Relaxed point defects in V7O13 (P-1)

Each is one defect in a periodic cell, named by the atoms that it adds and removes. Nearby atoms may have rearranged, and its site needn't be the most stable one. Unless it was free, the lattice is the bulk crystal's, which may come from another functional.

One O vacancy (O77V42, net moment 56 μB), relaxed in r2SCAN:
119
Lattice="7.7234 6.604 0.0035 8.5685 -6.6082 -0.0009 -2.4844 -7.757 -11.0648" pbc="T T T"
V 6.094 -14.076 -10.966
V 8.381 -7.719 -11.037
V 9.501 -4.481 -11.048
O 0.223 -5.591 -10.889
O 11.108 -5.575 -10.887
O 5.636 -5.404 -10.925
V 3.892 -4.678 -10.945
O 6.112 -12.444 -10.466
O 2.911 -5.994 -10.483
O 8.395 -5.924 -10.525
O 1.371 -7.854 -9.972
O 12.287 -7.854 -9.976
O 6.796 -7.846 -9.999
O 6.333 -1.64 -9.575
V 5.691 -9.312 -9.455
O 4.051 -8.263 -9.546
O 9.516 -8.22 -9.508
V 2.563 -2.714 -9.464
V 7.963 -2.718 -9.508
V 6.775 -6.004 -9.437
V 12.146 -5.984 -9.359
V 1.274 -6.049 -9.347
O 4.193 -3.809 -9.302
O 7.299 -10.362 -9.199
O 9.566 -3.78 -9.209
O 1.456 -4.184 -8.852
O 4.57 -10.763 -8.792
O 6.894 -4.165 -8.81
O -0.276 -6.136 -8.295
O 5.177 -6.134 -8.347
O 10.595 -6.099 -8.278
O 7.87 -6.534 -7.891
V -0.142 -4.273 -7.857
V 4.101 -7.541 -7.844
V 9.514 -7.537 -7.789
O 2.465 -6.541 -7.847
O 13.297 -6.522 -7.849
V 5.337 -4.314 -7.839
V 10.693 -4.261 -7.844
V 6.339 -0.943 -7.793
O 5.719 -8.646 -7.525
O 2.607 -2.053 -7.546
O 8.009 -2.059 -7.541
O 8.54 -9.082 -6.891
O 5.388 -2.489 -6.932
O 10.809 -2.476 -6.892
O 3.718 -4.456 -6.59
O 14.582 -4.443 -6.557
O 9.139 -4.444 -6.541
V 7.88 -5.889 -6.17
O 0.866 -5.028 -6.18
O 6.266 -5.044 -6.211
V 3.561 -2.544 -6.179
V 8.948 -2.522 -6.168
V 6.687 -9.126 -6.144
V 2.415 -5.838 -6.133
O 11.698 -5.021 -6.146
V 4.695 0.79 -6.144
O 4.23 -6.893 -5.855
O 9.667 -6.893 -5.824
O 6.504 -0.274 -5.842
O 7.307 -7.487 -5.209
O 4.153 -0.877 -5.232
O 9.573 -0.88 -5.221
V 9.119 -8.571 -4.919
V 4.869 -5.252 -4.925
V 10.249 -5.227 -4.874
O 2.119 -2.751 -4.9
O 7.547 -2.735 -4.871
O 12.95 -2.732 -4.874
V 5.954 -1.899 -4.908
V 11.39 -1.934 -4.937
V 7.12 1.387 -4.933
O -0.779 -3.305 -4.488
O 4.68 -3.334 -4.535
O 10.09 -3.316 -4.492
O 2.997 -5.312 -4.177
O 8.428 -5.281 -4.125
O 5.283 1.338 -4.135
O 5.803 -5.698 -3.529
O 11.204 -5.73 -3.51
O 8.082 0.915 -3.525
V 4.342 -0.18 -3.304
V 7.441 -6.827 -3.238
V 3.152 -3.554 -3.24
V 8.5 -3.474 -3.206
V 13.946 -3.452 -3.187
O 0.485 -1.261 -3.176
O 5.95 -1.229 -3.194
O 11.319 -1.245 -3.213
V 9.682 -0.219 -3.222
O 3.257 -1.668 -2.795
O 14.03 -1.602 -2.775
O 8.628 -1.646 -2.739
O 9.248 3.06 -2.254
O 6.949 -3.61 -2.237
O 12.366 -3.602 -2.214
O 4.248 -4.017 -1.881
O 9.669 -3.992 -1.847
V 1.79 -1.724 -1.812
O 6.552 2.753 -1.766
V 12.45 -1.725 -1.692
V 5.845 -5.063 -1.58
V 11.251 -5.032 -1.586
V 7.022 -1.737 -1.635
V 8.129 1.563 -1.637
O 7.479 -6.163 -1.475
O 4.274 0.446 -1.544
O 9.758 0.495 -1.529
O 1.427 -0.058 -1.058
O 6.993 0.141 -1.092
O 12.437 0.078 -1.085
O 5.379 -1.881 -0.567
O 10.885 -1.805 -0.543
O 2.655 -2.198 -0.202
O 8.125 -2.188 -0.154
O 13.667 -2.211 -0.211
V 5.416 -0.136 -0.051
V 9.783 -3.191 -0.026
